Relaxed structures from a DFT study of an O vacancy near the interface of amorphous HfO2 on amorphous InGa3Zn2O8

They can include metastable forms and reference structures, such as a clean host or a free molecule. Learned potentials proposed many of the starting structures, and made any amorphous part.

A periodic cell (Ga60Hf80In20O319Zn40), relaxed in HSE06:
519
Lattice="11 11 0 -11 11 0 0 0 25.96" pbc="T T T"
O -4.77 8.406 0.023
O 6.24 8.414 0.011
Ga 0.846 4.84 0.146
Ga 0.851 15.849 0.151
O 0.644 1.346 0.401
O 0.644 12.352 0.416
Ga -9.219 9.371 0.567
Ga 1.786 9.368 0.557
O 4.493 5.751 0.724
O -6.745 10.986 0.678
O 4.282 10.986 0.663
O 4.486 16.75 0.735
O -0.731 5.845 0.913
O 0.431 8.131 0.865
O -7.591 8.456 0.91
O 3.416 8.457 0.895
O -0.74 16.849 0.921
O 0.441 19.122 0.853
Zn -6.253 12.869 1.049
Zn 4.761 12.888 0.991
In -1.246 2.439 1.103
In -1.216 13.43 1.121
O -3.27 9.946 1.282
O 7.713 9.968 1.279
O 1.81 5.509 1.631
O 1.804 16.515 1.646
O -3.814 16.814 1.645
O -3.831 5.843 1.694
Zn -3.688 11.828 1.706
Zn 7.295 11.85 1.688
Zn 7.063 7.947 1.754
Zn -3.941 7.959 1.777
In -1.207 9.776 1.827
In 9.774 9.791 1.82
O -9.961 10.377 1.963
O 1.06 10.376 1.962
Ga -6.518 9.762 2.096
Ga 4.494 9.769 2.087
O 6.211 13.621 2.137
Zn -5.311 15.575 2.051
Zn 5.683 15.579 2.058
Ga 0.5 6.766 2.244
Ga -9.605 12.288 2.156
Ga 1.416 12.286 2.162
O -7.861 13.024 2.219
O 3.159 13.026 2.2
O -4.787 13.618 2.15
Ga 0.491 17.772 2.246
O -2.021 18.772 2.345
O 0.583 3.024 2.403
In 3.455 6.76 2.433
O -2.014 7.757 2.361
O 0.596 14.023 2.415
In 3.445 17.759 2.45
O -2.097 3.732 2.544
Ga -2.122 5.623 2.535
O -1.644 11.834 2.476
O 9.346 11.85 2.467
O -2.091 14.723 2.547
Ga -2.118 16.611 2.515
Zn 2.599 3.85 2.696
Zn 2.602 14.847 2.695
O 5.212 8.066 2.846
O -5.798 8.068 2.858
O -5.229 11.038 2.972
O 5.776 11.046 2.976
O 1.719 7.835 3.126
O 1.704 18.842 3.134
O 4.215 4.912 3.358
O 4.212 15.91 3.367
O -0.415 5.792 3.53
O -7.664 10.15 3.49
O 3.351 10.153 3.484
O -0.424 16.796 3.535
Zn -3.456 13.883 3.608
Zn 7.537 13.893 3.603
Ga -9.503 9.643 3.733
Ga 1.517 9.638 3.729
Zn -6.968 11.988 3.732
Zn 4.054 12.002 3.714
Ga 0.143 4.069 3.89
Ga 0.146 15.074 3.895
O -0.71 9.617 3.972
O -0.722 20.625 3.968
O -9.84 11.745 4.095
O 1.169 11.742 4.094
O -2.815 6.033 4.309
O -2.841 17.04 4.274
In -1.97 7.948 4.5
Ga -4.264 10.636 4.462
Ga 6.737 10.64 4.465
In -0.918 11.771 4.503
In 10.075 11.778 4.5
In -1.977 18.947 4.487
O 1.881 4.292 4.559
O 1.881 15.289 4.567
Ga -5.579 7.863 4.71
Ga 5.423 7.864 4.704
O -3.926 8.87 4.682
O 7.072 8.874 4.684
O 3.473 6.903 4.878
O -2.98 11.937 4.944
O 8.021 11.939 4.949
O 3.465 17.9 4.881
O -0.76 2.956 5.038
O -0.759 13.954 5.037
O -4.397 14.557 5.096
O 6.604 14.555 5.099
Ga 3.451 5.058 5.151
Ga 3.451 16.054 5.159
O -7.331 12.95 5.297
O 3.68 12.953 5.286
Ga -3.79 16.187 5.548
Ga -3.79 5.184 5.564
O 1.601 9.28 5.581
O 1.592 20.285 5.585
O -5.111 6.429 5.719
O 5.893 6.433 5.717
O -5.147 11.227 5.965
O 5.859 11.229 5.971
In -9.112 12.237 6.033
In 1.9 12.241 6.024
Ga 2.757 8.017 6.132
Ga 2.75 19.021 6.13
Zn -5.942 13.903 6.168
Zn 5.062 13.9 6.175
O -6.439 8.684 6.339
O 4.565 8.685 6.34
O -1.287 18.89 6.442
O -1.282 7.891 6.455
O -0.209 0.316 6.562
O -0.205 11.311 6.56
Zn 0.007 9.307 6.688
Zn -0.004 20.311 6.688
Ga -0.563 3.392 6.806
O 4.064 4.53 6.827
Ga -3.569 12.088 6.756
Ga 7.436 12.09 6.762
Ga -0.558 14.392 6.803
O 4.066 15.527 6.833
Ga -6.27 10.37 7.107
Ga 4.733 10.37 7.108
O 1.037 2.629 7.327
O -0.467 5.138 7.291
O -3.061 5.179 7.281
O 1.041 13.624 7.322
O -0.46 16.137 7.291
O -3.054 16.181 7.264
Zn -5.347 7.229 7.415
Zn 5.654 7.231 7.413
O -7.985 10.99 7.388
O 3.019 10.993 7.385
O -1.919 2.321 7.58
Ga -1.883 6.604 7.622
O -4.687 13.312 7.568
O -1.917 13.322 7.571
O 6.317 13.311 7.577
Ga -1.88 17.605 7.615
O 2.044 7.416 7.71
O 2.044 18.421 7.712
O -2.707 10.757 7.785
O 8.295 10.756 7.792
O -3.602 7.641 8.229
O 7.398 7.64 8.233
Ga -1.101 11.645 8.19
Ga 9.901 11.643 8.201
Zn 0.921 5.886 8.276
Zn 0.924 16.89 8.278
O -5.23 10.389 8.601
O 5.77 10.386 8.606
In -3.316 3.599 8.686
O 0.411 9.791 8.663
In -3.316 14.602 8.669
O 0.405 20.8 8.663
Ga 4.21 4.668 8.762
Ga -3.56 9.409 8.849
Ga 4.208 15.667 8.769
O -6.457 6.656 8.892
O 4.542 6.651 8.889
Ga 7.442 9.408 8.855
Ga -8.805 10.335 8.908
Ga 2.198 10.331 8.902
Zn 1.773 2.66 9.03
Zn 1.78 13.649 9.022
O -0.805 6.886 9.214
Zn -5.531 12.533 9.18
Zn 5.472 12.532 9.187
O -7.232 13.88 9.153
O 3.77 13.874 9.154
O -0.804 17.893 9.206
Ga 2.847 7.383 9.448
Ga 2.848 18.388 9.448
O -4.985 15.636 9.55
O 2.364 5.46 9.598
O -7.55 9.175 9.592
O 3.452 9.169 9.582
O 6.01 15.635 9.561
O 2.371 16.461 9.597
Ga -0.278 8.68 10.011
O -9.05 11.779 9.973
O 1.954 11.771 9.973
O -1.097 11.986 10.022
O 9.9 11.987 10.032
Ga -0.278 19.688 10.014
O -2.054 9.316 10.119
O 8.947 9.315 10.125
O -3.824 13.055 10.085
O 7.173 13.058 10.107
In -4.68 6.638 10.192
In 6.326 6.638 10.186
O -2.134 15.159 10.434
O -2.136 4.157 10.451
O -4.577 8.83 10.476
O 6.426 8.832 10.482
O 1.336 7.821 10.605
O 1.334 18.826 10.6
Ga -1.446 5.862 10.685
Ga -6.136 9.884 10.676
Ga 4.862 9.881 10.67
Ga -1.445 16.865 10.674
O 1.118 3.15 10.768
O -6.176 11.704 10.768
O 4.824 11.7 10.773
O 1.13 14.145 10.761
Ga -2.691 11.939 11.003
Ga 8.311 11.943 11.021
Zn 0.479 11.44 11.126
Zn -10.519 11.455 11.138
O -2.856 6.855 11.168
In -7.685 12.999 11.206
In 3.315 12.996 11.206
O -2.853 17.853 11.169
Ga 1.838 4.809 11.405
Ga 1.849 15.806 11.402
Zn -3.747 14.478 11.556
Zn 7.253 14.483 11.578
O 3.525 4.019 11.7
O -0.028 5.325 11.705
Ga -3.049 8.809 11.67
Ga 7.954 8.809 11.677
O 3.54 15.018 11.697
O -0.022 16.322 11.683
O 0.09 9.596 11.85
O -5.905 6.669 11.876
O 5.096 6.666 11.864
O 0.095 20.605 11.85
In -0.708 14.145 12.028
In -0.708 3.15 12.059
O -3.311 10.691 12.194
O 7.707 10.69 12.215
O -6.465 9.378 12.393
O 4.519 9.366 12.381
Ga 4.726 5.054 12.525
Ga 1.139 8.033 12.495
O -2.619 13.102 12.488
O 8.375 13.106 12.511
Ga 4.731 16.055 12.536
Ga 1.139 19.041 12.49
O 0.003 1.295 12.829
O 2.109 6.32 12.828
O 0.006 12.291 12.814
O 2.113 17.324 12.815
O -8.172 11.954 12.925
O 2.835 11.961 12.935
O -4.785 15.094 12.964
O 6.234 15.123 12.992
Zn -5.297 8.058 13.19
Zn 5.696 8.055 13.182
O 1.285 14.725 13.335
O 1.277 3.717 13.357
O -0.398 7.408 13.422
O 7.602 8.243 13.363
O -3.392 8.251 13.36
O -0.404 18.409 13.397
Zn -0.599 10.417 13.465
Zn 10.396 10.418 13.47
Zn -7.538 10.228 13.63
Zn 3.461 10.222 13.625
O -1.288 4.205 13.832
O -1.284 15.202 13.801
Hf 0.261 5.521 13.888
Hf 0.257 16.527 13.86
Hf 1.586 1.938 14.117
O 2.113 8.618 14.055
Hf -3.578 11.796 14.076
Hf 7.433 11.808 14.102
Hf 1.572 12.948 14.1
O 2.116 19.621 14.052
O 4.308 5.248 14.371
O 4.302 16.244 14.38
Zn -2.064 7.485 14.529
Zn -2.084 18.451 14.523
Hf 3.186 6.929 14.711
O -2.065 10.682 14.715
O 8.94 10.685 14.739
O -5.257 13.009 14.713
O 5.744 13.036 14.728
Hf 3.186 17.932 14.706
O -6.066 7.932 14.971
O 4.924 7.948 14.962
Hf -5.263 15.004 15.037
O -10.451 10.794 15.056
O 0.534 10.789 15.066
Hf 5.743 15.024 15.06
O -4.854 10.608 15.274
O 6.127 10.626 15.267
O -2.519 13.131 15.317
O 1.671 5.686 15.379
O 8.495 13.135 15.352
O 1.664 16.688 15.355
O -7.692 10.587 15.53
O 3.305 10.581 15.524
O -7.939 13.441 15.506
O 3.031 13.446 15.505
O -3.666 5.054 15.628
O -0.907 5.944 15.637
O -3.669 16.051 15.562
O -0.923 16.949 15.601
O 0.441 2.181 15.784
Hf -1.852 4.092 15.832
O 0.408 13.191 15.756
Hf -1.868 15.084 15.792
Hf -1.057 11.847 16.096
Hf 9.967 11.85 16.115
Hf -6.367 11.971 16.13
Hf 4.596 11.993 16.11
O -3.02 7.899 16.157
Hf -9.413 9.463 16.16
Hf 1.581 9.456 16.156
O -3.053 18.882 16.154
Hf -4.82 8.848 16.428
Hf 6.164 8.868 16.423
O 2.716 7.686 16.601
O 2.719 18.683 16.597
O 0.006 8.111 16.729
O 0.003 19.108 16.697
O -5.564 14.94 17.02
O 5.405 14.952 17.049
O -0.048 15.123 17.047
O -0.026 4.105 17.074
Hf 0.689 6.198 17.097
Hf 0.676 17.201 17.062
Hf 1.863 2.988 17.163
Hf 1.817 13.984 17.154
O 5.476 7.194 17.54
O -0.916 10.391 17.507
O 10.136 10.378 17.494
O -5.496 7.179 17.565
O -5.004 12.21 17.62
O 5.922 12.204 17.616
O -2.543 4.256 17.746
O -2.56 15.297 17.702
Hf -1.86 19.502 17.724
Hf -4.145 5.595 17.827
Hf -1.858 8.484 17.759
Hf -4.148 16.649 17.78
O -1.443 1.813 17.901
O -6.058 9.72 17.893
O -3.514 9.666 17.916
O 4.949 9.704 17.929
O 7.496 9.71 17.881
O -8.836 10.087 17.906
O 2.156 10.103 17.891
O -7.454 12.871 17.891
O -1.478 12.86 17.856
O 3.472 12.875 17.895
O 2.192 4.832 18.019
O 2.166 15.825 18.003
Hf -7.299 8.077 18.434
Hf 3.682 8.082 18.44
O 1.111 1.779 18.573
O 1.019 12.772 18.563
O -2.755 6.823 18.693
O -2.752 17.869 18.673
Hf -5.667 13.849 18.803
Hf 5.254 13.826 18.809
Hf -0.919 3.625 18.923
O -0.236 5.741 18.93
Hf -0.959 14.678 18.889
O -0.242 16.786 18.898
O 1.656 7.504 18.99
O 1.678 18.524 18.991
Hf -4.562 10.936 19.212
Hf 6.389 10.926 19.206
Hf -0.918 11.462 19.232
Hf 10.073 11.381 19.267
Hf -8.284 11.497 19.31
Hf 2.645 11.503 19.332
O -4.951 15.815 19.379
O 6.108 15.717 19.455
O -0.853 19.47 19.53
O -0.867 8.393 19.561
O 3.835 6.463 19.679
O 3.841 17.426 19.651
O -4.04 13.126 19.825
O 6.89 13.074 19.799
Hf 1.79 5.614 19.93
Hf 1.777 16.628 19.907
O -6.321 11.93 19.991
O 4.596 11.937 19.994
O -7.702 9.417 20.09
O 3.249 9.421 20.091
O -2.613 10.801 20.107
O 8.342 10.802 20.107
O -10.195 10.806 20.196
O 0.756 10.766 20.159
O 0.765 3.874 20.327
O -2.112 4.494 20.312
O 0.705 14.915 20.319
O -2.145 15.576 20.254
O -1.075 2.042 20.447
O -1.187 13.116 20.447
O -6.761 14.427 20.436
O 4.167 14.444 20.434
Hf -1.535 17.539 20.436
Hf -1.539 6.485 20.458
Hf 0.955 8.761 20.513
Hf 0.986 19.781 20.502
O -4.841 9.739 20.904
O 6.12 9.747 20.914
O -8.555 12.577 21.146
O 2.308 12.614 21.147
Hf 4.769 5.321 21.154
Hf 4.716 16.323 21.186
O 0.412 6.766 21.28
O -2.934 7.679 21.337
Hf -3.303 14.277 21.316
Hf 7.536 14.282 21.267
O 0.415 17.815 21.257
O -2.952 18.698 21.316
Hf 0.622 2.235 21.499
Hf 0.501 13.334 21.559
O 2.65 16.609 21.733
O 2.678 5.572 21.751
Hf -2.893 9.627 21.792
Hf 8.077 9.638 21.797
Hf 4.363 9.042 21.863
Hf -6.601 9.055 21.87
O -0.721 9.454 21.94
O -4.331 15.914 21.945
O -0.753 20.482 21.913
O -4.391 4.925 21.998
O -5.725 7.184 22.003
O 5.289 7.175 22.01
Hf -6.717 12.993 21.985
Hf 4.17 13.004 21.996
O 2.281 8.421 22.131
O 2.291 19.461 22.135
O -1.887 5.731 22.537
O 4.216 10.958 22.524
O -4.636 13.151 22.544
O 6.184 13.162 22.508
O -1.851 16.763 22.498
O -6.685 10.971 22.551
O -2.336 2.78 22.881
O -6.707 14.933 22.9
O 4.207 14.971 22.898
Hf -3.774 17.686 22.943
Hf -3.788 6.693 22.962
O 0.497 3.416 23.101
Hf 1.632 6.756 23.064
Hf 1.638 17.788 23.062
O 0.445 0.91 23.223
O 0.578 14.502 23.151
O 0.39 11.956 23.253
O -3.908 8.745 23.43
O 7.124 8.734 23.45
O -2.338 10.732 23.484
O 8.649 10.752 23.479
Hf -0.334 10.146 23.741
Hf -0.36 21.147 23.72
Hf -1.309 4.29 23.788
Hf -1.285 15.344 23.77
O 0.37 8.207 23.988
O -6.766 8.915 24.018
O 4.241 8.916 24.011
O -7.813 12.696 24.026
O 3.172 12.704 24.03
O 0.336 19.219 23.958
O 3.092 6.34 24.404
Hf 7.085 13.23 24.398
O 3.093 17.351 24.398
O 0.284 5.774 24.474
O -5.229 5.973 24.474
O 5.779 5.961 24.462
Hf -3.997 13.186 24.499
O 0.331 16.809 24.494
Hf -7.081 10.846 24.577
Hf 3.93 10.855 24.561
Hf 1.286 2.142 24.667
O 6.079 11.323 24.699
Hf 1.282 13.162 24.684
O -2.999 14.964 24.75
Hf 4.122 4.492 24.763
O -2.617 6.808 24.776
O -4.92 11.285 24.758
Hf 4.125 15.483 24.777
O -2.593 17.739 24.753
O -2.974 4.001 24.952
O -9.081 10.316 24.977
O 1.912 10.324 24.969
Hf -3.505 9.883 25.119
Hf 7.485 9.933 25.12
O 2.313 3.816 25.44
Hf -0.815 7.35 25.372
Hf -6.402 7.451 25.364
Hf 4.617 7.452 25.353
O 5.419 14.023 25.408
Hf -0.819 18.357 25.369
O -0.338 3.476 25.502
O -1.395 9.427 25.476
O -5.61 14.02 25.465
O -0.352 14.494 25.506
O 2.328 14.811 25.489
O -1.409 20.425 25.475
Zn -3.74 16.468 25.741
Zn -3.761 5.527 25.783
O -2.785 12.409 25.939
O 8.209 12.374 25.892
